Relaxed surfaces of Ge6AsTe6Br3 (R3m)

Miller indices refer to the conventional cell with roughly a = 12.1 Å, c = 11.8 Å. A slab's termination, or an adsorbate's site, needn't be the most stable one. Unless it was free, the lattice is the bulk crystal's, which may come from another functional.

A (10-14) slab (4 As, 12 Br, 24 Ge and 24 Te atoms), relaxed in r2SCAN+rVV10 with the first 24 atoms held:
64
Lattice="11.7021 0 0 0 14.2191 0 0 0 26.6628" pbc="T T F"
Te 0 2.397 10.961
Ge 2.017 8.342 11.382
Ge 9.685 8.342 11.382
Te 1.965 5.631 12.021
Te 9.737 5.631 12.021
Te 5.851 5.55 12.158
Ge 3.818 11.307 12.353
Ge 7.884 11.307 12.353
Br 0 8.806 12.992
Te 3.878 8.798 13.222
Te 7.824 8.798 13.222
Ge 1.801 0.408 13.441
Ge 9.901 0.408 13.441
As 5.851 0.399 13.499
Te 5.851 12.027 14.116
Br 1.994 12.088 14.067
Br 9.708 12.088 14.067
Ge 3.834 3.754 14.537
Ge 7.868 3.754 14.537
Te 3.886 1.043 15.176
Te 7.816 1.043 15.176
Te 0 0.961 15.313
Ge 2.033 6.719 15.508
Ge 9.669 6.719 15.508
Ge 1.848 9.24 7.356
Ge 9.854 9.24 7.356
As 5.851 9.18 7.668
Br 1.987 6.893 8.057
Br 9.715 6.893 8.057
Ge 3.891 12.804 8.342
Ge 7.811 12.804 8.342
Te 5.851 6.745 8.392
Te 0 10.058 9.122
Te 3.823 10.166 9.125
Te 7.879 10.166 9.125
Ge 2.169 1.746 9.334
Ge 9.533 1.746 9.334
Br 5.851 13.32 10.016
Te 1.908 13.395 9.98
Te 9.794 13.395 9.98
Ge 4.084 5.055 10.234
Ge 7.618 5.055 10.234
As 0 4.999 10.352
Br 3.842 2.3 11.158
Br 7.86 2.3 11.158
Br 5.851 4.299 16.09
Te 2.048 4.207 16.437
Te 9.654 4.207 16.437
As 0 9.847 16.726
Ge 4.048 10.042 16.688
Ge 7.654 10.042 16.688
Br 3.894 7.528 17.188
Br 7.808 7.528 17.188
Te 0 7.276 17.309
Ge 1.846 13.156 17.543
Ge 9.856 13.156 17.543
Ge 4.531 1.538 17.885
Ge 7.171 1.538 17.885
Te 1.916 10.532 18.416
Te 9.786 10.532 18.416
Te 5.851 10.49 18.647
Te 3.903 13.618 19.171
Te 7.799 13.618 19.171
Br 0 13.839 19.23
